Relaxed structures from a DFT study of a free-standing 1.13 nm thick (110) film of CoSi2 (Fm-3m); 6 atomic layers

They can include metastable forms, forms that only their symmetry keeps from distorting, and reference structures, such as a clean host or a free molecule. Many lattices were held, and may come from another functional.

A film (6 Co and 12 Si atoms), relaxed in PBEsol:
18
Lattice="3.757 0 0 0 5.3132 0 0 0 24.4" pbc="T T F"
Co 1.878 2.657 7.499
Si 0 1.34 7.575
Si 0 3.973 7.575
Co 0 0 9.41
Si 1.878 1.336 9.369
Si 1.878 3.977 9.369
Si 0 1.34 11.276
Co 1.878 2.657 11.254
Si 0 3.973 11.276
Co 0 0 13.146
Si 1.878 1.317 13.124
Si 1.878 3.997 13.124
Si 0 1.32 15.031
Co 1.878 2.657 14.99
Si 0 3.993 15.031
Si 1.878 1.317 16.825
Si 1.878 3.997 16.825
Co 0 0 16.901

A film (6 Co and 12 Si atoms), relaxed in r2SCAN:
18
Lattice="3.757 0 0 0 5.3132 0 0 0 24.4" pbc="T T F"
Co 1.878 2.657 7.483
Si 0 1.328 7.57
Si 0 3.985 7.57
Co 0 0 9.409
Si 1.878 1.338 9.359
Si 1.878 3.975 9.359
Co 1.878 2.657 11.248
Si 0 1.335 11.277
Si 0 3.979 11.277
Si 1.878 1.322 13.123
Si 1.878 3.991 13.123
Co 0 0 13.152
Si 0 1.319 15.041
Co 1.878 2.657 14.991
Si 0 3.994 15.041
Si 1.878 1.329 16.83
Si 1.878 3.984 16.83
Co 0 0 16.917
